Relaxed structures from a DFT study of the etch step (*O)2SiF2 + MeOH(g) → (*O)SiF2(OCH3) + *OH (MeOH breaking the Si-O back bond; once the site has reacted with 1 HF) on α-cristobalite SiO2(101) with 4.9 single silanols per nm²

They can include metastable forms, forms that only their symmetry keeps from distorting, and reference structures, such as a clean host or a free molecule. Many lattices were held, and may come from another functional. Learned potentials proposed many of the starting structures, and made any amorphous part.

A slab (1 C, 2 F, 20 H, 64 O and 32 Si atoms), relaxed in r2SCAN+rVV10 with the first 40 atoms held:
119
Lattice="12.8567 0 0 -2.0524 12.6918 0 0 0 25" pbc="T T F"
H 7.08 2.814 6
H 3.353 5.987 6
H -0.375 9.16 6
H 8.755 12.333 6
H 1.73 0.184 6.474
H 10.859 3.357 6.474
H 7.132 6.53 6.474
H 3.405 9.703 6.474
O 5.86 1.102 7.332
O 2.133 4.275 7.332
O 11.262 7.448 7.332
O 7.535 10.621 7.332
Si 6.589 2.542 7.355
Si 2.862 5.715 7.355
Si -0.866 8.888 7.355
Si 8.264 12.061 7.355
Si 2.254 0.295 7.843
O 9.267 0.518 7.774
Si 11.383 3.467 7.843
O 5.539 3.691 7.774
Si 7.656 6.64 7.843
O 1.812 6.864 7.774
Si 3.929 9.813 7.843
O 10.941 10.037 7.774
O 0 2.816 7.898
O 9.129 5.989 7.898
O 5.402 9.162 7.898
O 1.675 12.335 7.898
Si 5.232 0.017 8.345
O 2.383 1.84 8.29
Si 1.505 3.19 8.345
O 11.512 5.013 8.29
Si 10.634 6.363 8.345
O 7.785 8.186 8.29
Si 6.907 9.536 8.345
O 4.058 11.358 8.29
O 7.806 2.577 8.414
O 4.078 5.75 8.414
O 0.351 8.923 8.414
O 9.481 12.096 8.414
Si 5.372 4.891 8.84
Si 9.104 1.719 8.855
O 10.406 2.675 8.867
O 6.68 5.841 8.868
Si 1.654 8.065 8.855
O 2.954 9.024 8.862
Si 10.781 11.239 8.853
O -0.77 12.191 8.866
O 5.26 0.646 9.828
O 1.524 3.835 9.823
O 10.655 6.993 9.833
O 6.969 10.164 9.83
O 5.11 4.277 10.306
O 8.905 1.137 10.354
O 1.492 7.5 10.358
O 10.585 10.68 10.356
O 0.036 2.205 11.236
Si 4.659 0.507 11.316
Si 0.846 3.608 11.267
O 9.142 5.457 11.331
Si 10.014 6.817 11.301
O 5.565 8.459 11.281
Si 6.276 9.905 11.261
H 5.313 11.918 11.25
O 1.908 11.753 11.461
O 3.56 1.662 11.587
O -0.157 4.828 11.596
O 9.039 8.073 11.607
O 5.141 11.02 11.562
Si 5.67 4.463 11.806
Si 9.388 1.424 11.884
O 7.135 3.796 11.909
Si 1.976 7.715 11.893
Si -1.753 10.92 11.875
O 10.842 0.759 12.129
O 3.451 7.091 12.13
O -0.275 10.305 12.059
O 9.57 3.005 12.178
O 5.84 6.021 12.176
O -1.656 12.489 12.24
O 5.902 0.732 12.315
Si 8.616 4.302 12.325
O 2.084 9.277 12.281
Si 12.387 1.154 12.368
O 2.002 3.599 12.402
O 11.179 6.797 12.421
Si 5.014 7.391 12.374
O 7.423 10.022 12.417
Si 1.255 10.653 12.456
Si 3.343 2.775 12.752
O 4.642 3.739 12.82
Si -0.342 5.935 12.775
O 0.915 6.949 12.834
Si 8.777 9.181 12.757
O 8.327 0.726 12.861
O 10.048 10.174 12.858
Si 6.834 0.746 13.645
O -0.286 1.833 13.839
O 8.662 4.925 13.827
H 6.125 11.534 13.772
O 5.271 7.961 13.875
O 1.311 11.176 13.989
H 0.604 1.81 14.214
O 3.062 2.093 14.198
H -0.661 4.279 14.238
O -0.495 5.228 14.219
H 6.199 7.964 14.152
O 8.418 8.466 14.179
H 1.979 11.826 14.237
F 7.103 2.135 14.408
H 4.014 10.325 14.354
O 5.422 11.88 14.352
H 8.356 4.338 14.528
H 8.968 7.724 14.454
H 3.811 1.668 14.636
F 5.514 0.435 14.66
C 4.704 10.807 15.045
H 5.455 10.099 15.384
H 4.187 11.266 15.879

A slab (1 C, 2 F, 20 H, 64 O and 32 Si atoms), relaxed in r2SCAN+rVV10 with the first 40 atoms held:
119
Lattice="12.8567 0 0 -2.0524 12.6918 0 0 0 25" pbc="T T F"
H 7.08 2.814 6
H 3.353 5.987 6
H -0.375 9.16 6
H 8.755 12.333 6
H 1.73 0.184 6.474
H 10.859 3.357 6.474
H 7.132 6.53 6.474
H 3.405 9.703 6.474
O 5.86 1.102 7.332
O 2.133 4.275 7.332
O 11.262 7.448 7.332
O 7.535 10.621 7.332
Si 6.589 2.542 7.355
Si 2.862 5.715 7.355
Si -0.866 8.888 7.355
Si 8.264 12.061 7.355
Si 2.254 0.295 7.843
O 9.267 0.518 7.774
Si 11.383 3.467 7.843
O 5.539 3.691 7.774
Si 7.656 6.64 7.843
O 1.812 6.864 7.774
Si 3.929 9.813 7.843
O 10.941 10.037 7.774
O 0 2.816 7.898
O 9.129 5.989 7.898
O 5.402 9.162 7.898
O 1.675 12.335 7.898
Si 5.232 0.017 8.345
O 2.383 1.84 8.29
Si 1.505 3.19 8.345
O 11.512 5.013 8.29
Si 10.634 6.363 8.345
O 7.785 8.186 8.29
Si 6.907 9.536 8.345
O 4.058 11.358 8.29
O 7.806 2.577 8.414
O 4.078 5.75 8.414
O 0.351 8.923 8.414
O 9.481 12.096 8.414
Si 9.109 1.724 8.843
Si 5.371 4.89 8.846
Si 10.777 11.238 8.849
O 10.409 2.68 8.869
O 6.683 5.836 8.869
Si 1.654 8.064 8.855
O 2.952 9.025 8.863
O -0.771 12.188 8.867
O 1.531 3.895 9.789
O 10.661 6.976 9.84
O 6.951 10.158 9.829
O 5.24 0.607 9.862
O 8.944 1.146 10.345
O 5.121 4.274 10.318
O 10.549 10.668 10.34
O 1.489 7.484 10.351
O 0.248 2.136 11.203
Si 0.907 3.615 11.24
Si 4.626 0.418 11.342
O 9.222 5.366 11.333
Si 10.044 6.762 11.314
O 5.64 8.378 11.271
Si 6.28 9.862 11.271
O 1.863 11.672 11.465
O -0.185 4.739 11.617
O 9.046 7.989 11.644
O 5.089 10.901 11.587
H 5.325 11.836 11.644
O 3.551 1.586 11.668
Si 9.544 1.359 11.83
Si 5.704 4.418 11.819
Si -1.735 10.839 11.845
O 7.174 3.752 11.887
Si 2.003 7.653 11.882
O -0.284 10.146 11.942
O 11.02 0.751 12.018
O 3.485 7.037 12.073
O 5.858 5.961 12.237
O -1.535 12.398 12.232
Si 12.567 1.098 12.328
O 9.582 2.912 12.254
O 2.108 3.714 12.312
Si 8.652 4.236 12.333
O 2.097 9.205 12.313
O 5.844 0.567 12.422
O 11.219 6.759 12.423
Si 5.038 7.348 12.374
O 7.471 10.004 12.373
Si 1.206 10.545 12.43
O 8.552 0.493 12.803
Si 3.343 2.781 12.752
O 4.715 3.634 12.837
Si -0.323 5.872 12.782
O 0.962 6.85 12.816
Si 8.786 9.138 12.757
O 10.071 10.12 12.847
H 6.887 12.459 13.311
O -0.14 1.787 13.794
O 8.685 4.887 13.822
Si 6.352 0.568 13.943
O 5.22 7.945 13.87
O 1.092 11.067 13.958
H 0.761 1.837 14.153
O 2.865 2.207 14.197
O -0.487 5.177 14.231
H 6.132 8.067 14.169
O 8.409 8.46 14.191
H -0.596 4.22 14.254
H 4.013 10.244 14.308
H 1.752 11.654 14.336
F 6.962 1.955 14.376
H 8.386 4.33 14.547
H 8.923 7.694 14.469
O 5.104 12.007 14.545
H 3.479 1.641 14.678
F 4.959 0.534 14.791
C 4.491 10.83 15.095
H 5.287 10.233 15.537
H 3.768 11.098 15.87

A slab (1 C, 2 F, 20 H, 64 O and 32 Si atoms), relaxed in r2SCAN+rVV10 with the first 40 atoms held:
119
Lattice="12.8567 0 0 -2.0524 12.6918 0 0 0 25" pbc="T T F"
H 7.08 2.814 6
H 3.353 5.987 6
H -0.375 9.16 6
H 8.755 12.333 6
H 1.73 0.184 6.474
H 10.859 3.357 6.474
H 7.132 6.53 6.474
H 3.405 9.703 6.474
O 5.86 1.102 7.332
O 2.133 4.275 7.332
O 11.262 7.448 7.332
O 7.535 10.621 7.332
Si 6.589 2.542 7.355
Si 2.862 5.715 7.355
Si -0.866 8.888 7.355
Si 8.264 12.061 7.355
Si 2.254 0.295 7.843
O 9.267 0.518 7.774
Si 11.383 3.467 7.843
O 5.539 3.691 7.774
Si 7.656 6.64 7.843
O 1.812 6.864 7.774
Si 3.929 9.813 7.843
O 10.941 10.037 7.774
O 0 2.816 7.898
O 9.129 5.989 7.898
O 5.402 9.162 7.898
O 1.675 12.335 7.898
Si 5.232 0.017 8.345
O 2.383 1.84 8.29
Si 1.505 3.19 8.345
O 11.512 5.013 8.29
Si 10.634 6.363 8.345
O 7.785 8.186 8.29
Si 6.907 9.536 8.345
O 4.058 11.358 8.29
O 7.806 2.577 8.414
O 4.078 5.75 8.414
O 0.351 8.923 8.414
O 9.481 12.096 8.414
Si 9.105 1.72 8.847
O 10.409 2.671 8.869
Si 5.375 4.892 8.852
O 6.68 5.843 8.864
Si 1.653 8.068 8.85
O 2.952 9.029 8.861
Si 10.779 11.236 8.85
O -0.773 12.192 8.864
O 5.31 0.624 9.844
O 1.483 3.848 9.82
O 10.662 6.999 9.827
O 6.959 10.155 9.827
O 8.897 1.115 10.34
O 5.152 4.298 10.335
O 1.478 7.509 10.349
O 10.574 10.66 10.342
H 5.259 11.836 10.759
Si 4.576 0.489 11.276
O 0.037 2.246 11.301
Si 0.83 3.665 11.284
O 9.072 5.484 11.263
Si 9.973 6.83 11.276
O 5.52 8.519 11.344
Si 6.261 9.953 11.274
O 1.74 11.772 11.31
O 5.181 11.159 11.443
O 3.526 1.7 11.483
O -0.17 4.875 11.642
O 9.015 8.098 11.566
Si 9.399 1.444 11.849
Si 5.655 4.497 11.864
Si 1.959 7.745 11.879
Si 11.073 10.898 11.864
O 7.127 3.85 12.037
O 10.837 0.771 12.137
O 9.579 3.029 12.085
O 3.414 7.099 12.122
O -0.311 10.276 12.073
O 5.785 6.057 12.238
O 2.088 9.317 12.247
O -1.659 12.479 12.188
Si 8.645 4.336 12.322
O 5.677 0.636 12.446
Si 12.39 1.136 12.362
O 2.019 3.675 12.379
O 11.112 6.792 12.422
Si 4.963 7.44 12.426
O 7.418 10.045 12.401
Si 1.226 10.669 12.377
Si 3.313 2.766 12.696
Si 8.743 9.179 12.744
O 4.617 3.713 12.829
Si -0.373 6.005 12.807
O 0.867 7.04 12.823
O 8.328 0.811 12.87
O 10.019 10.177 12.855
Si 6.883 0.522 13.487
O 8.86 4.903 13.823
O 1.408 11.357 13.848
O 12.567 1.716 13.887
O 5.114 8.009 13.931
O 2.922 1.98 14.07
O 8.409 8.427 14.146
H 3.34 1.129 14.249
H 0.625 1.881 14.168
H 6.005 8.21 14.244
F 4.811 11.828 14.227
O -0.434 5.397 14.29
H 8.85 7.588 14.323
H 9.426 4.335 14.383
H 1.8 10.816 14.539
F 6.614 1.597 14.612
H 11.748 4.741 14.555
H 11.312 2.719 14.674
O 10.758 3.403 15.106
C 10.808 3.206 16.524
H 10.384 2.236 16.795
H 11.837 3.277 16.89
H 10.214 3.997 16.98

A slab (1 C, 2 F, 20 H, 64 O and 32 Si atoms), relaxed in r2SCAN+rVV10 with the first 40 atoms held:
119
Lattice="12.8567 0 0 -2.0524 12.6918 0 0 0 25" pbc="T T F"
H 7.08 2.814 6
H 3.353 5.987 6
H -0.375 9.16 6
H 8.755 12.333 6
H 1.73 0.184 6.474
H 10.859 3.357 6.474
H 7.132 6.53 6.474
H 3.405 9.703 6.474
O 5.86 1.102 7.332
O 2.133 4.275 7.332
O 11.262 7.448 7.332
O 7.535 10.621 7.332
Si 6.589 2.542 7.355
Si 2.862 5.715 7.355
Si -0.866 8.888 7.355
Si 8.264 12.061 7.355
Si 2.254 0.295 7.843
O 9.267 0.518 7.774
Si 11.383 3.467 7.843
O 5.539 3.691 7.774
Si 7.656 6.64 7.843
O 1.812 6.864 7.774
Si 3.929 9.813 7.843
O 10.941 10.037 7.774
O 0 2.816 7.898
O 9.129 5.989 7.898
O 5.402 9.162 7.898
O 1.675 12.335 7.898
Si 5.232 0.017 8.345
O 2.383 1.84 8.29
Si 1.505 3.19 8.345
O 11.512 5.013 8.29
Si 10.634 6.363 8.345
O 7.785 8.186 8.29
Si 6.907 9.536 8.345
O 4.058 11.358 8.29
O 7.806 2.577 8.414
O 4.078 5.75 8.414
O 0.351 8.923 8.414
O 9.481 12.096 8.414
Si 9.105 1.721 8.848
Si 1.653 8.068 8.85
O 10.409 2.671 8.869
Si 5.375 4.892 8.852
O 6.679 5.845 8.864
O 2.953 9.027 8.863
Si 10.78 11.237 8.855
O -0.772 12.191 8.864
O 5.303 0.628 9.844
O 1.5 3.838 9.821
O 10.66 7.006 9.824
O 6.953 10.153 9.829
O 8.894 1.125 10.344
O 5.155 4.299 10.336
O 1.47 7.507 10.35
O 10.581 10.675 10.355
H 5.269 11.857 10.789
Si 4.558 0.488 11.269
O 0.029 2.24 11.296
Si 0.832 3.648 11.275
O 9.073 5.48 11.254
Si 9.96 6.833 11.265
O 5.499 8.522 11.341
Si 6.248 9.953 11.272
O 1.736 11.763 11.297
O 5.167 11.156 11.445
O 3.505 1.695 11.482
O -0.165 4.878 11.587
O 8.999 8.096 11.555
Si 9.388 1.459 11.856
Si 5.648 4.501 11.867
Si 1.945 7.746 11.881
Si 11.054 10.918 11.887
O 9.559 3.039 12.11
O 7.121 3.865 12.053
O 3.397 7.1 12.135
O -0.326 10.309 12.118
O 10.82 0.785 12.151
O 5.769 6.063 12.24
O 2.07 9.317 12.243
O -1.691 12.493 12.23
Si 8.64 4.358 12.343
O 5.652 0.64 12.446
Si 12.37 1.163 12.395
O 2.007 3.675 12.384
O 11.111 6.808 12.407
Si 4.947 7.445 12.427
O 7.403 10.039 12.402
Si 1.22 10.678 12.387
Si 3.303 2.763 12.697
Si -0.387 5.989 12.744
Si 8.727 9.169 12.741
O 4.605 3.713 12.823
O 0.848 7.03 12.824
O 8.306 0.807 12.86
O 9.998 10.17 12.859
Si 6.861 0.554 13.485
O 8.851 4.965 13.822
O 12.537 1.782 13.895
O 5.102 8.021 13.93
O 1.421 11.338 13.868
O 2.928 1.985 14.077
O -0.526 5.171 14.135
O 8.4 8.394 14.135
H 3.308 1.114 14.242
H 0.589 1.948 14.185
H 8.721 7.489 14.235
H 5.995 8.22 14.239
F 4.765 11.872 14.255
H 9.414 4.407 14.426
H 2.141 10.981 14.397
F 6.604 1.65 14.591
H 11.23 3.191 14.774
H -0.768 5.628 14.944
H 9.86 1.396 15.049
O 10.426 3.4 15.275
C 9.894 2.184 15.808
H 8.88 2.394 16.147
H 10.494 1.837 16.654

A slab (1 C, 2 F, 20 H, 64 O and 32 Si atoms), relaxed in r2SCAN+rVV10 with the first 40 atoms held:
119
Lattice="12.8567 0 0 -2.0524 12.6918 0 0 0 25" pbc="T T F"
H 7.08 2.814 6
H 3.353 5.987 6
H -0.375 9.16 6
H 8.755 12.333 6
H 1.73 0.184 6.474
H 10.859 3.357 6.474
H 7.132 6.53 6.474
H 3.405 9.703 6.474
O 5.86 1.102 7.332
O 2.133 4.275 7.332
O 11.262 7.448 7.332
O 7.535 10.621 7.332
Si 6.589 2.542 7.355
Si 2.862 5.715 7.355
Si -0.866 8.888 7.355
Si 8.264 12.061 7.355
Si 2.254 0.295 7.843
O 9.267 0.518 7.774
Si 11.383 3.467 7.843
O 5.539 3.691 7.774
Si 7.656 6.64 7.843
O 1.812 6.864 7.774
Si 3.929 9.813 7.843
O 10.941 10.037 7.774
O 0 2.816 7.898
O 9.129 5.989 7.898
O 5.402 9.162 7.898
O 1.675 12.335 7.898
Si 5.232 0.017 8.345
O 2.383 1.84 8.29
Si 1.505 3.19 8.345
O 11.512 5.013 8.29
Si 10.634 6.363 8.345
O 7.785 8.186 8.29
Si 6.907 9.536 8.345
O 4.058 11.358 8.29
O 7.806 2.577 8.414
O 4.078 5.75 8.414
O 0.351 8.923 8.414
O 9.481 12.096 8.414
Si 9.106 1.721 8.848
O 10.409 2.672 8.869
Si 5.378 4.892 8.852
O 6.679 5.847 8.863
Si 1.651 8.066 8.856
O 2.952 9.027 8.862
Si 10.778 11.236 8.851
O -0.772 12.189 8.864
O 5.308 0.615 9.849
O 1.492 3.842 9.821
O 10.651 7.031 9.809
O 6.957 10.16 9.825
O 8.891 1.126 10.343
O 5.187 4.29 10.337
O 10.563 10.655 10.339
O 1.47 7.52 10.364
H 5.254 11.847 10.68
Si 4.572 0.488 11.28
O 0.039 2.254 11.316
Si 0.833 3.666 11.285
O 9.112 5.491 11.263
Si 9.967 6.866 11.257
O 5.482 8.568 11.347
Si 6.252 9.985 11.269
O 1.734 11.772 11.323
O 5.204 11.225 11.417
O 3.54 1.712 11.492
O -0.161 4.897 11.603
O 8.984 8.111 11.554
Si 9.407 1.452 11.85
Si 5.669 4.523 11.869
Si 1.946 7.742 11.9
Si 11.054 10.908 11.862
O 10.839 0.776 12.126
O 9.567 3.036 12.102
O 7.141 3.891 12.107
O 3.409 7.117 12.138
O -0.335 10.27 12.071
O 5.786 6.093 12.201
O -1.669 12.485 12.175
Si 8.675 4.37 12.342
O 2.049 9.313 12.283
Si 12.39 1.151 12.394
O 2.025 3.69 12.379
O 11.13 6.862 12.375
Si 4.958 7.467 12.424
O 7.401 10.066 12.404
Si 1.197 10.675 12.384
O 5.674 0.623 12.454
Si 3.323 2.785 12.701
Si 8.722 9.191 12.739
O 4.621 3.746 12.828
Si -0.398 6.013 12.767
O 8.334 0.819 12.879
O 0.88 6.996 12.853
O 10 10.182 12.853
Si 6.901 0.418 13.449
O 8.961 4.998 13.808
O 1.375 11.398 13.84
O 12.544 1.703 13.908
O 5.136 8.013 13.934
O 2.975 2.004 14.085
O 8.383 8.425 14.134
F 4.86 11.695 14.127
H 3.322 1.113 14.211
H 0.577 1.929 14.211
O -0.62 5.342 14.221
H 6.033 8.213 14.234
H 8.802 7.571 14.294
H 11.332 5.046 14.382
H 8.737 4.405 14.58
H 1.476 10.834 14.611
F 6.624 1.412 14.668
H 9.968 2.016 14.887
H 7.755 2.707 15.489
O 8.503 3.271 15.728
C 9.665 2.437 15.851
H 10.473 3.065 16.227
H 9.485 1.628 16.563

A slab (1 C, 2 F, 20 H, 64 O and 32 Si atoms), relaxed in r2SCAN+rVV10 with the first 40 atoms held:
119
Lattice="12.8567 0 0 -2.0524 12.6918 0 0 0 25" pbc="T T F"
H 7.08 2.814 6
H 3.353 5.987 6
H -0.375 9.16 6
H 8.755 12.333 6
H 1.73 0.184 6.474
H 10.859 3.357 6.474
H 7.132 6.53 6.474
H 3.405 9.703 6.474
O 5.86 1.102 7.332
O 2.133 4.275 7.332
O 11.262 7.448 7.332
O 7.535 10.621 7.332
Si 6.589 2.542 7.355
Si 2.862 5.715 7.355
Si -0.866 8.888 7.355
Si 8.264 12.061 7.355
Si 2.254 0.295 7.843
O 9.267 0.518 7.774
Si 11.383 3.467 7.843
O 5.539 3.691 7.774
Si 7.656 6.64 7.843
O 1.812 6.864 7.774
Si 3.929 9.813 7.843
O 10.941 10.037 7.774
O 0 2.816 7.898
O 9.129 5.989 7.898
O 5.402 9.162 7.898
O 1.675 12.335 7.898
Si 5.232 0.017 8.345
O 2.383 1.84 8.29
Si 1.505 3.19 8.345
O 11.512 5.013 8.29
Si 10.634 6.363 8.345
O 7.785 8.186 8.29
Si 6.907 9.536 8.345
O 4.058 11.358 8.29
O 7.806 2.577 8.414
O 4.078 5.75 8.414
O 0.351 8.923 8.414
O 9.481 12.096 8.414
Si 9.106 1.721 8.847
O 10.408 2.672 8.868
Si 5.379 4.893 8.851
O 6.678 5.85 8.862
Si 1.65 8.065 8.856
O 2.952 9.023 8.863
Si 10.779 11.238 8.854
O -0.771 12.19 8.864
O 1.52 3.847 9.815
O 10.639 7.044 9.808
O 6.965 10.145 9.829
O 5.281 0.615 9.853
O 8.891 1.126 10.344
O 5.204 4.289 10.336
O 1.456 7.5 10.356
O 10.563 10.681 10.351
H 5.386 11.967 10.75
O 0.038 2.212 11.234
Si 0.822 3.627 11.249
O 9.063 5.501 11.209
Si 9.927 6.869 11.242
Si 4.567 0.491 11.298
Si 6.227 10.004 11.26
O 5.415 8.613 11.362
O 5.203 11.26 11.382
O 1.738 11.77 11.368
O 3.533 1.72 11.514
O -0.197 4.846 11.546
O 8.95 8.11 11.569
Si 9.403 1.49 11.849
Si 5.658 4.557 11.87
Si 1.906 7.714 11.9
Si 11.043 10.913 11.883
O 9.572 3.08 12.049
O 10.833 0.821 12.129
O -0.344 10.283 12.09
O 7.126 3.941 12.161
O 5.769 6.135 12.169
O 3.372 7.099 12.157
O -1.695 12.484 12.24
Si 8.668 4.393 12.326
O 2.007 9.279 12.286
Si 12.387 1.169 12.381
O 1.975 3.665 12.385
O 11.088 6.824 12.371
Si 4.917 7.487 12.426
O 7.378 10.08 12.4
Si 1.191 10.664 12.415
O 5.672 0.646 12.465
Si 3.31 2.81 12.705
Si -0.448 5.949 12.71
O 4.587 3.796 12.814
O 0.826 6.939 12.83
Si 8.698 9.2 12.751
O 10 10.15 12.848
O 8.312 0.886 12.866
Si 6.892 0.508 13.484
O -0.229 1.865 13.834
O 8.945 4.995 13.81
O 5.102 8.014 13.942
O 1.396 11.337 13.883
O 2.964 2.078 14.116
H 9.866 4.978 14.112
O -0.821 5.198 14.109
O 8.322 8.444 14.143
H 7.458 11.555 14.081
F 4.918 11.77 14.142
H 0.667 1.781 14.191
H 6.004 8.201 14.236
H -0.428 4.333 14.276
H 8.729 7.589 14.322
H 3.566 1.408 14.455
H 1.429 10.755 14.646
F 6.579 1.49 14.679
O 8.15 11.826 14.695
C 7.68 11.611 16.017
H 7.515 10.547 16.227
H 6.751 12.16 16.218
H 8.453 11.983 16.691

A slab (1 C, 2 F, 20 H, 64 O and 32 Si atoms), relaxed in r2SCAN+rVV10 with the first 40 atoms held:
119
Lattice="12.8567 0 0 -2.0524 12.6918 0 0 0 25" pbc="T T F"
H 7.08 2.814 6
H 3.353 5.987 6
H -0.375 9.16 6
H 8.755 12.333 6
H 1.73 0.184 6.474
H 10.859 3.357 6.474
H 7.132 6.53 6.474
H 3.405 9.703 6.474
O 5.86 1.102 7.332
O 2.133 4.275 7.332
O 11.262 7.448 7.332
O 7.535 10.621 7.332
Si 6.589 2.542 7.355
Si 2.862 5.715 7.355
Si -0.866 8.888 7.355
Si 8.264 12.061 7.355
Si 2.254 0.295 7.843
O 9.267 0.518 7.774
Si 11.383 3.467 7.843
O 5.539 3.691 7.774
Si 7.656 6.64 7.843
O 1.812 6.864 7.774
Si 3.929 9.813 7.843
O 10.941 10.037 7.774
O 0 2.816 7.898
O 9.129 5.989 7.898
O 5.402 9.162 7.898
O 1.675 12.335 7.898
Si 5.232 0.017 8.345
O 2.383 1.84 8.29
Si 1.505 3.19 8.345
O 11.512 5.013 8.29
Si 10.634 6.363 8.345
O 7.785 8.186 8.29
Si 6.907 9.536 8.345
O 4.058 11.358 8.29
O 7.806 2.577 8.414
O 4.078 5.75 8.414
O 0.351 8.923 8.414
O 9.481 12.096 8.414
Si 9.105 1.718 8.85
Si 10.777 11.238 8.85
O 10.408 2.671 8.869
Si 5.379 4.892 8.851
O 6.679 5.85 8.863
Si 1.65 8.065 8.854
O 2.954 9.021 8.865
O -0.774 12.19 8.864
O 1.551 3.884 9.8
O 10.654 7.041 9.809
O 6.94 10.151 9.831
O 5.267 0.601 9.854
O 5.206 4.294 10.341
O 10.538 10.675 10.342
O 8.912 1.123 10.354
O 1.452 7.496 10.354
H 5.425 12.024 10.996
O 0.173 2.197 11.203
Si 0.893 3.645 11.248
O 9.091 5.497 11.218
Si 9.954 6.865 11.247
Si 4.515 0.439 11.28
Si 6.213 9.985 11.267
O 1.63 11.734 11.268
O 5.424 8.58 11.352
O 5.153 11.208 11.438
O 3.525 1.709 11.483
O -0.166 4.822 11.571
O 8.988 8.113 11.578
Si 9.5 1.478 11.831
Si 5.682 4.535 11.871
Si 1.914 7.708 11.894
Si 11.043 10.888 11.864
O 9.619 3.07 12.047
O 10.957 0.835 12.051
O 7.159 3.934 12.141
O 3.377 7.084 12.144
O -0.378 10.178 12.05
O 5.772 6.108 12.205
O -1.6 12.453 12.212
Si 12.509 1.157 12.335
Si 8.7 4.374 12.319
O 2.015 9.277 12.276
O 2.045 3.699 12.385
O 11.112 6.808 12.377
Si 4.919 7.466 12.426
O 7.371 10.061 12.396
Si 1.144 10.635 12.353
O 5.538 0.524 12.531
Si 3.345 2.779 12.692
Si -0.424 5.938 12.721
Si 8.698 9.204 12.747
H 4.07 12.454 12.663
O 4.639 3.743 12.825
O 0.845 6.933 12.836
O 8.495 0.801 12.893
O 9.966 10.204 12.857
O -0.133 1.832 13.801
O 8.965 4.953 13.817
O 1.308 11.351 13.81
O 5.08 8.015 13.938
H 0.771 1.782 14.15
O 2.996 2.001 14.082
H 9.889 4.949 14.113
O -0.8 5.198 14.126
O 8.348 8.457 14.149
H 3.441 1.155 14.22
H 5.969 8.239 14.242
H 6.398 2.249 14.31
H -0.389 4.343 14.304
H 8.783 7.62 14.342
Si 8.385 0.334 14.43
F 5.23 11.89 14.458
H 1.417 10.781 14.575
F 7.682 12.385 14.915
C 6.887 2.389 15.279
O 8.028 1.529 15.429
H 7.226 3.422 15.361
H 6.176 2.17 16.079

A slab (1 C, 2 F, 20 H, 64 O and 32 Si atoms), relaxed in r2SCAN+rVV10 with the first 40 atoms held:
119
Lattice="12.8567 0 0 -2.0524 12.6918 0 0 0 25" pbc="T T F"
H 7.08 2.814 6
H 3.353 5.987 6
H -0.375 9.16 6
H 8.755 12.333 6
H 1.73 0.184 6.474
H 10.859 3.357 6.474
H 7.132 6.53 6.474
H 3.405 9.703 6.474
O 5.86 1.102 7.332
O 2.133 4.275 7.332
O 11.262 7.448 7.332
O 7.535 10.621 7.332
Si 6.589 2.542 7.355
Si 2.862 5.715 7.355
Si -0.866 8.888 7.355
Si 8.264 12.061 7.355
Si 2.254 0.295 7.843
O 9.267 0.518 7.774
Si 11.383 3.467 7.843
O 5.539 3.691 7.774
Si 7.656 6.64 7.843
O 1.812 6.864 7.774
Si 3.929 9.813 7.843
O 10.941 10.037 7.774
O 0 2.816 7.898
O 9.129 5.989 7.898
O 5.402 9.162 7.898
O 1.675 12.335 7.898
Si 5.232 0.017 8.345
O 2.383 1.84 8.29
Si 1.505 3.19 8.345
O 11.512 5.013 8.29
Si 10.634 6.363 8.345
O 7.785 8.186 8.29
Si 6.907 9.536 8.345
O 4.058 11.358 8.29
O 7.806 2.577 8.414
O 4.078 5.75 8.414
O 0.351 8.923 8.414
O 9.481 12.096 8.414
Si 10.777 11.238 8.848
Si 9.105 1.719 8.85
O 10.408 2.673 8.868
Si 5.379 4.892 8.851
O 6.679 5.85 8.863
Si 1.651 8.065 8.854
O 2.954 9.021 8.865
O -0.773 12.189 8.865
O 1.54 3.887 9.799
O 10.65 7.041 9.81
O 6.941 10.159 9.826
O 5.26 0.589 9.861
O 5.204 4.287 10.336
O 10.541 10.666 10.339
O 8.92 1.135 10.359
O 1.457 7.497 10.355
H 5.33 12.015 11.121
O 0.157 2.199 11.201
Si 0.876 3.649 11.242
O 9.091 5.483 11.211
Si 9.943 6.859 11.244
Si 6.18 9.968 11.24
Si 4.491 0.452 11.282
O 5.427 8.537 11.294
O 1.623 11.737 11.298
O 3.482 1.721 11.431
O 5.071 11.134 11.42
O -0.185 4.825 11.563
O 8.969 8.102 11.571
Si 9.498 1.477 11.839
Si 5.673 4.515 11.871
Si 1.907 7.712 11.898
Si 11.022 10.883 11.867
O 10.952 0.836 12.078
O 9.607 3.064 12.088
O 7.153 3.925 12.138
O -0.401 10.173 12.088
O 5.759 6.088 12.209
O 3.37 7.098 12.168
O -1.613 12.448 12.209
Si 12.508 1.158 12.338
Si 8.687 4.376 12.327
O 1.995 9.28 12.285
O 2.025 3.706 12.381
O 11.1 6.812 12.377
Si 4.926 7.458 12.402
O 7.332 10.049 12.381
Si 1.124 10.636 12.369
O 5.471 0.612 12.554
Si 3.323 2.772 12.663
Si -0.437 5.939 12.716
Si 8.662 9.199 12.732
O 4.619 3.727 12.811
O 0.834 6.932 12.833
O 9.929 10.203 12.848
O 8.492 0.77 12.888
H 3.901 12.559 12.95
O -0.11 1.826 13.804
O 8.946 4.992 13.811
O 1.298 11.347 13.832
O 5.141 8.049 13.897
O 2.951 1.981 14.042
H 0.81 1.8 14.116
H 9.865 4.974 14.119
O -0.805 5.198 14.123
O 8.306 8.442 14.131
H 3.457 1.176 14.21
H 6.059 8.192 14.17
Si 8.384 0.114 14.342
H -0.394 4.342 14.296
H 8.717 7.585 14.297
O 5.02 11.876 14.336
H 1.07 10.819 14.601
F 7.62 11.978 14.718
H 4.053 10.181 14.949
F 8.277 1.244 15.436
C 4.61 11.003 15.397
H 5.478 10.593 15.921
H 3.978 11.553 16.099
